Relaxed structures from a DFT study of N on C's site at the 30° Shockley partial in C (Fd-3m)

They can include metastable forms and reference structures, such as a clean host or a free molecule. Learned potentials proposed many of the starting structures, and made any amorphous part.

Carriers that the clean core traps (C576, charge -2), relaxed in r2SCAN:
576
Lattice="13.4648 -12.3769 0.6472 12.7765 12.3769 -0.4994 0 0 10.0687" pbc="T T T"
C 7.856 5.923 -0.176
C 10.812 3.854 -0.057
C 16.621 4.379 -0.077
C 12.256 5.91 -0.053
C 16.61 5.911 -0.087
C 9.328 6.435 -0.109
C 18.055 6.429 -0.129
C 9.339 7.989 -0.09
C 9.402 1.784 -0.024
C 13.776 1.8 0.011
C 10.848 2.311 -0.018
C 15.212 2.319 -0.012
C 15.181 3.859 -0.045
C 12.267 4.368 -0.045
C 13.71 6.422 -0.049
C 13.719 7.962 -0.034
C 10.816 8.49 -0.04
C 15.17 8.471 -0.043
C 10.855 10.034 0.011
C 15.194 10.01 -0.007
C 12.331 10.547 0.036
C 8.116 -0.292 0.133
C 12.398 -0.261 0.083
C 9.507 0.237 0.076
C 8.142 -1.855 0.205
C 18.381 -4.356 0.307
C 6.736 -3.944 0.311
C 6.735 -2.457 0.302
C 5.279 -4.431 0.373
C 19.856 -3.824 0.379
C 19.857 -2.25 0.361
C 3.852 -1.859 0.468
C 21.384 -1.767 0.598
C 3.886 -0.281 0.56
C 2.507 0.251 0.624
C 2.63 1.816 0.742
C 25.883 -0.262 0.769
C 21.534 -0.217 0.824
C 24.464 0.264 0.805
C 4.13 2.318 0.804
C 4.161 3.866 0.864
C 21.669 2.379 0.981
C 21.68 3.903 1.004
C 5.644 4.362 0.978
C 7.121 6.451 1.046
C 20.244 0.422 1.07
C 20.242 1.884 1.072
C 8.607 3.845 1.139
C 18.786 4.412 1.114
C 18.78 5.93 1.11
C 6.026 -0.437 1.202
C 7.183 1.746 1.155
C 8.638 2.296 1.187
C 17.377 2.337 1.206
C 13.002 3.855 1.224
C 17.35 3.875 1.173
C 10.07 4.367 1.179
C 14.449 4.37 1.214
C 10.061 5.916 1.168
C 14.437 5.908 1.205
C 11.526 6.426 1.2
C 15.885 6.421 1.185
C 11.538 7.971 1.218
C 15.889 7.954 1.194
C 13.001 8.48 1.235
C 14.574 -0.255 1.335
C 18.946 -0.204 1.296
C 11.657 0.251 1.332
C 16.003 0.265 1.308
C 11.593 1.795 1.266
C 15.949 1.81 1.251
C 13.036 2.313 1.257
C 13.037 10.023 1.278
C 14.494 10.537 1.28
C 11.749 -10.545 1.386
C 13.206 -10.029 1.388
C 13.238 -8.486 1.43
C 14.701 -7.974 1.446
C 13.234 -3.86 1.44
C 13.2 -2.318 1.407
C 10.287 -1.816 1.417
C 14.642 -1.799 1.398
C 10.227 -0.272 1.36
C 7.347 0.203 1.351
C 10.348 -7.964 1.469
C 10.352 -6.431 1.479
C 14.713 -6.429 1.465
C 11.799 -5.915 1.46
C 16.177 -5.916 1.496
C 11.788 -4.377 1.45
C 16.169 -4.367 1.485
C 8.886 -3.885 1.495
C 17.633 -3.842 1.525
C 8.861 -2.346 1.464
C 17.605 -2.291 1.476
C 6.009 -1.91 1.55
C 19.069 -1.74 1.511
C 19.118 -6.447 1.62
C 7.455 -5.939 1.56
C 7.45 -4.419 1.555
C 20.594 -4.358 1.688
C 4.557 -3.916 1.656
C 4.573 -2.393 1.671
C 22.077 -3.861 1.802
C 4.739 0.214 1.794
C 22.106 -2.31 1.861
C 23.609 -1.815 1.926
C 1.788 -0.27 1.864
C 0.373 0.258 1.901
C 23.725 -0.252 2.049
C 22.319 0.278 2.103
C 4.865 1.767 2.059
C 22.371 1.843 2.195
C 6.386 2.249 2.303
C 6.385 3.826 2.286
C 20.958 4.411 2.29
C 7.856 5.923 2.341
C 19.52 2.403 2.361
C 19.506 3.911 2.351
C 7.858 4.358 2.357
C 16.622 4.38 2.44
C 16.61 5.913 2.43
C 9.327 6.435 2.408
C 18.055 6.434 2.388
C 9.339 7.988 2.427
C 18.163 0.285 2.533
C 9.393 1.783 2.496
C 13.777 1.8 2.528
C 18.111 1.835 2.46
C 10.845 2.309 2.501
C 15.213 2.319 2.505
C 10.811 3.853 2.461
C 15.181 3.859 2.472
C 12.266 4.368 2.473
C 12.256 5.91 2.464
C 13.711 6.422 2.468
C 13.721 7.963 2.483
C 10.816 8.49 2.477
C 15.175 8.473 2.473
C 10.854 10.033 2.528
C 15.206 10.015 2.508
C 13.915 -10.55 2.631
C 12.403 -0.261 2.6
C 16.746 -0.24 2.581
C 9.468 0.24 2.606
C 13.833 0.256 2.58
C 12.328 10.546 2.553
C 11.04 -10.023 2.672
C 15.387 -10.035 2.655
C 11.066 -8.482 2.708
C 15.424 -8.491 2.706
C 12.518 -7.969 2.699
C 12.527 -6.429 2.714
C 13.982 -5.914 2.718
C 9.616 -4.39 2.741
C 13.971 -4.372 2.709
C 11.056 -3.867 2.709
C 15.425 -3.855 2.721
C 11.025 -2.326 2.677
C 15.391 -2.312 2.681
C 8.119 -1.836 2.727
C 12.46 -1.805 2.654
C 16.839 -1.784 2.686
C 8.025 -0.301 2.661
C 16.899 -7.986 2.755
C 8.182 -6.445 2.793
C 16.911 -6.434 2.774
C 9.626 -5.923 2.751
C 18.382 -5.92 2.841
C 18.381 -4.355 2.825
C 6.716 -3.9 2.832
C 6.702 -2.355 2.824
C 5.276 -4.419 2.891
C 19.856 -3.823 2.896
C 19.858 -2.25 2.878
C 3.886 -1.859 2.983
C 21.384 -1.767 3.115
C 3.991 -0.301 3.065
C 2.554 0.246 3.124
C 25.877 -0.262 3.287
C 21.535 -0.217 3.34
C 24.461 0.264 3.324
C 2.641 1.811 3.254
C 4.135 2.311 3.317
C 4.164 3.863 3.378
C 21.669 2.379 3.499
C 21.681 3.903 3.521
C 5.645 4.361 3.493
C 20.244 0.422 3.583
C 20.242 1.884 3.589
C 18.786 4.412 3.63
C 18.78 5.93 3.625
C 7.121 6.451 3.562
C 7.161 1.739 3.682
C 8.631 2.291 3.706
C 17.377 2.337 3.723
C 8.603 3.842 3.657
C 13.003 3.855 3.741
C 17.35 3.875 3.69
C 10.068 4.366 3.696
C 14.449 4.37 3.731
C 10.06 5.915 3.685
C 14.437 5.907 3.722
C 11.526 6.426 3.717
C 15.884 6.42 3.702
C 11.538 7.971 3.735
C 15.887 7.952 3.713
C 18.946 -0.204 3.812
C 11.66 0.251 3.842
C 16.003 0.265 3.826
C 11.594 1.796 3.781
C 15.949 1.81 3.768
C 13.036 2.313 3.774
C 13.002 8.48 3.752
C 13.038 10.024 3.793
C 14.497 10.538 3.793
C 11.748 -10.545 3.904
C 13.205 -10.028 3.905
C 13.238 -8.485 3.947
C 13.2 -2.318 3.924
C 10.289 -1.816 3.929
C 14.642 -1.799 3.916
C 10.234 -0.271 3.867
C 14.574 -0.255 3.852
C 7.27 0.202 3.936
C 10.348 -7.964 3.986
C 14.701 -7.973 3.964
C 10.353 -6.431 3.997
C 14.713 -6.429 3.982
C 11.799 -5.915 3.977
C 16.177 -5.915 4.013
C 11.788 -4.377 3.968
C 16.169 -4.367 4.003
C 8.886 -3.885 4.006
C 13.234 -3.86 3.958
C 17.633 -3.841 4.042
C 8.863 -2.347 3.975
C 17.605 -2.291 3.993
C 19.069 -1.74 4.028
C 19.118 -6.448 4.136
C 7.455 -5.94 4.067
C 7.45 -4.42 4.062
C 20.594 -4.358 4.205
C 4.553 -3.92 4.179
C 4.563 -2.4 4.208
C 5.984 -1.906 4.16
C 22.077 -3.861 4.319
C 22.106 -2.31 4.378
C 23.609 -1.815 4.444
C 1.797 -0.271 4.371
C 4.66 0.22 4.378
C 0.377 0.258 4.407
C 5.971 -0.434 4.524
C 23.725 -0.252 4.567
C 22.319 0.278 4.621
C 4.844 1.776 4.588
C 22.371 1.842 4.713
C 6.378 2.261 4.824
C 6.382 3.83 4.805
C 20.957 4.414 4.807
C 19.52 2.403 4.878
C 19.506 3.913 4.868
C 7.857 4.359 4.874
C 7.856 5.923 4.858
C 16.61 5.911 4.948
C 9.328 6.435 4.925
C 18.055 6.429 4.905
C 9.339 7.989 4.944
C 9.402 1.784 5.01
C 13.776 1.8 5.045
C 18.111 1.835 4.977
C 10.848 2.311 5.017
C 15.212 2.319 5.022
C 10.812 3.854 4.977
C 15.181 3.859 4.99
C 12.267 4.368 4.99
C 16.621 4.379 4.958
C 12.256 5.91 4.981
C 13.71 6.422 4.985
C 13.719 7.962 5
C 10.816 8.49 4.994
C 15.17 8.471 4.991
C 10.855 10.034 5.045
C 15.194 10.01 5.027
C 13.917 -10.551 5.145
C 12.398 -0.261 5.118
C 16.747 -0.24 5.098
C 9.507 0.237 5.11
C 13.831 0.256 5.098
C 18.164 0.285 5.05
C 12.33 10.547 5.07
C 11.039 -10.023 5.189
C 15.389 -10.036 5.17
C 11.066 -8.482 5.225
C 15.425 -8.492 5.221
C 12.518 -7.969 5.216
C 12.527 -6.429 5.231
C 13.982 -5.914 5.235
C 13.971 -4.372 5.226
C 11.054 -3.866 5.227
C 15.425 -3.855 5.238
C 11.023 -2.326 5.194
C 15.391 -2.312 5.198
C 8.142 -1.855 5.24
C 12.458 -1.805 5.171
C 16.839 -1.783 5.203
C 8.116 -0.292 5.167
C 16.9 -7.988 5.271
C 8.18 -6.44 5.31
C 16.912 -6.434 5.29
C 9.625 -5.921 5.268
C 9.614 -4.388 5.259
C 18.381 -4.356 5.342
C 6.736 -3.944 5.345
C 6.735 -2.457 5.337
C 18.383 -5.92 5.357
C 5.279 -4.431 5.408
C 19.856 -3.824 5.413
C 19.857 -2.25 5.395
C 3.852 -1.859 5.502
C 21.384 -1.767 5.632
C 3.886 -0.281 5.594
C 2.507 0.251 5.658
C 25.883 -0.263 5.804
C 24.464 0.264 5.84
C 2.63 1.816 5.777
C 4.13 2.318 5.839
C 21.534 -0.217 5.858
C 4.161 3.866 5.898
C 21.669 2.379 6.016
C 21.68 3.903 6.038
C 5.644 4.362 6.012
C 20.244 0.422 6.1
C 20.242 1.884 6.106
C 18.786 4.412 6.149
C 18.78 5.93 6.144
C 7.121 6.451 6.08
C 6.027 -0.437 6.236
C 7.183 1.746 6.189
C 8.638 2.296 6.221
C 17.377 2.337 6.24
C 8.607 3.845 6.173
C 17.35 3.875 6.207
C 10.07 4.367 6.213
C 14.449 4.37 6.248
C 10.061 5.916 6.203
C 14.437 5.908 6.239
C 11.526 6.426 6.234
C 15.885 6.421 6.219
C 15.889 7.954 6.229
C 18.946 -0.204 6.33
C 16.003 0.265 6.343
C 11.593 1.795 6.3
C 15.949 1.81 6.285
C 13.036 2.313 6.292
C 13.002 3.855 6.258
C 11.538 7.971 6.253
C 13.001 8.48 6.27
C 13.037 10.023 6.313
C 14.494 10.537 6.314
C 11.749 -10.545 6.421
C 13.206 -10.029 6.422
C 13.2 -2.318 6.441
C 14.642 -1.799 6.433
C 10.227 -0.272 6.394
C 14.574 -0.255 6.369
C 7.347 0.203 6.385
C 11.657 0.251 6.367
C 13.238 -8.486 6.464
C 10.348 -7.964 6.503
C 14.701 -7.974 6.481
C 10.352 -6.431 6.514
C 14.713 -6.429 6.499
C 11.799 -5.915 6.494
C 16.177 -5.916 6.53
C 11.788 -4.377 6.485
C 16.169 -4.367 6.52
C 8.886 -3.885 6.529
C 13.234 -3.86 6.475
C 8.861 -2.346 6.498
C 17.605 -2.291 6.51
C 10.287 -1.816 6.451
C 19.069 -1.74 6.545
C 7.455 -5.939 6.594
C 7.45 -4.419 6.59
C 17.633 -3.842 6.559
C 6.009 -1.91 6.584
C 19.118 -6.447 6.654
C 20.594 -4.358 6.723
C 4.557 -3.916 6.691
C 4.573 -2.393 6.706
C 22.077 -3.861 6.836
C 4.739 0.214 6.828
C 22.106 -2.31 6.895
C 1.788 -0.27 6.898
C 0.373 0.258 6.935
C 23.609 -1.815 6.96
C 23.725 -0.252 7.084
C 22.319 0.278 7.137
C 4.865 1.767 7.093
C 22.371 1.843 7.23
C 6.385 2.249 7.338
C 6.385 3.826 7.321
C 20.958 4.411 7.324
C 19.52 2.402 7.396
C 19.507 3.911 7.385
C 7.858 4.358 7.391
C 7.856 5.923 7.376
C 9.327 6.435 7.442
C 18.055 6.434 7.422
C 9.393 1.783 7.53
C 18.111 1.835 7.494
C 10.845 2.309 7.535
C 15.213 2.319 7.539
C 10.811 3.853 7.495
C 15.181 3.859 7.507
C 12.266 4.368 7.507
C 16.622 4.38 7.475
C 12.256 5.91 7.498
C 16.61 5.913 7.465
C 13.711 6.422 7.502
C 9.339 7.988 7.461
C 13.721 7.963 7.517
C 10.816 8.49 7.512
C 15.175 8.473 7.507
C 15.206 10.015 7.543
C 12.403 -0.261 7.634
C 16.747 -0.24 7.615
C 9.468 0.24 7.641
C 13.833 0.256 7.614
C 18.164 0.285 7.567
C 13.777 1.8 7.562
C 10.854 10.033 7.563
C 12.328 10.546 7.587
C 13.915 -10.55 7.665
C 11.039 -10.023 7.706
C 15.387 -10.035 7.69
C 11.066 -8.482 7.742
C 15.424 -8.491 7.74
C 12.518 -7.969 7.733
C 12.527 -6.429 7.748
C 13.971 -4.372 7.743
C 11.056 -3.867 7.744
C 11.025 -2.326 7.711
C 15.391 -2.312 7.715
C 12.46 -1.805 7.688
C 16.839 -1.784 7.72
C 8.025 -0.301 7.695
C 16.899 -7.986 7.789
C 8.182 -6.445 7.828
C 16.911 -6.434 7.808
C 9.626 -5.923 7.785
C 13.982 -5.914 7.752
C 9.616 -4.39 7.776
C 15.425 -3.855 7.755
C 8.119 -1.836 7.761
C 18.382 -5.92 7.875
C 5.276 -4.419 7.926
C 18.381 -4.356 7.859
C 6.716 -3.9 7.867
C 19.856 -3.823 7.93
C 6.702 -2.355 7.858
C 19.857 -2.25 7.912
C 3.886 -1.859 8.017
C 21.384 -1.767 8.15
C 3.991 -0.301 8.099
C 2.554 0.246 8.158
C 25.877 -0.262 8.322
C 2.641 1.811 8.288
C 21.534 -0.217 8.375
C 24.461 0.264 8.358
C 4.135 2.311 8.351
C 4.164 3.863 8.412
C 21.669 2.379 8.534
C 5.645 4.361 8.527
C 20.244 0.422 8.623
C 20.242 1.884 8.624
C 21.68 3.903 8.556
C 7.121 6.451 8.597
C 7.161 1.739 8.716
C 8.631 2.291 8.741
C 8.603 3.842 8.691
C 17.35 3.875 8.724
C 10.068 4.366 8.731
C 18.786 4.412 8.665
C 10.06 5.915 8.72
C 18.78 5.93 8.659
C 15.884 6.42 8.737
C 15.887 7.952 8.748
C 18.946 -0.204 8.847
C 11.594 1.796 8.816
C 15.949 1.81 8.802
C 13.036 2.313 8.808
C 17.377 2.337 8.757
C 13.003 3.855 8.775
C 14.449 4.37 8.765
C 14.437 5.907 8.756
C 11.526 6.426 8.751
C 11.538 7.971 8.769
C 13.002 8.48 8.786
C 13.038 10.024 8.827
C 14.497 10.538 8.828
C 11.748 -10.545 8.938
C 13.205 -10.028 8.939
C 10.234 -0.271 8.902
C 14.574 -0.255 8.887
C 11.66 0.251 8.876
C 16.003 0.265 8.86
C 13.238 -8.485 8.981
C 10.348 -7.964 9.021
C 14.701 -7.973 8.998
C 10.353 -6.431 9.031
C 14.713 -6.429 9.017
C 11.799 -5.915 9.012
C 16.177 -5.915 9.048
C 11.788 -4.377 9.002
C 16.169 -4.367 9.037
C 8.886 -3.885 9.04
C 13.234 -3.86 8.992
C 8.863 -2.347 9.009
C 13.2 -2.318 8.959
C 17.605 -2.291 9.027
C 10.289 -1.816 8.963
C 14.642 -1.799 8.95
C 7.27 0.202 8.97
C 7.455 -5.94 9.101
C 7.45 -4.42 9.096
C 17.633 -3.842 9.076
C 19.069 -1.74 9.062
C 19.118 -6.448 9.17
C 20.594 -4.358 9.24
C 4.553 -3.92 9.214
C 4.563 -2.4 9.243
C 5.984 -1.906 9.195
C 22.077 -3.861 9.353
C 22.106 -2.31 9.413
C 1.797 -0.271 9.405
C 4.66 0.22 9.412
C 0.377 0.258 9.442
C 23.609 -1.815 9.478
C 5.971 -0.434 9.559
C 23.725 -0.252 9.602
C 4.844 1.776 9.622
C 22.319 0.278 9.656
C 22.371 1.842 9.747
C 6.382 3.83 9.839
C 20.957 4.414 9.841
C 6.378 2.261 9.858
C 19.52 2.403 9.913
C 19.506 3.913 9.902
C 7.857 4.359 9.909
C 18.111 1.835 10.011
C 16.747 -0.24 10.132
C 13.831 0.256 10.132
C 18.164 0.285 10.085
C 13.917 -10.551 10.179
C 11.039 -10.023 10.224
C 15.389 -10.036 10.205
C 11.023 -2.326 10.229
C 15.391 -2.312 10.232
C 12.458 -1.805 10.205
C 16.839 -1.784 10.238
C 11.066 -8.482 10.26
C 15.425 -8.492 10.255
C 12.518 -7.969 10.25
C 16.9 -7.988 10.305
C 8.18 -6.439 10.345
C 12.527 -6.429 10.265
C 16.912 -6.434 10.325
C 9.625 -5.921 10.303
C 13.982 -5.914 10.269
C 9.614 -4.388 10.293
C 13.971 -4.372 10.26
C 11.054 -3.866 10.261
C 15.425 -3.855 10.272
C 18.383 -5.92 10.392
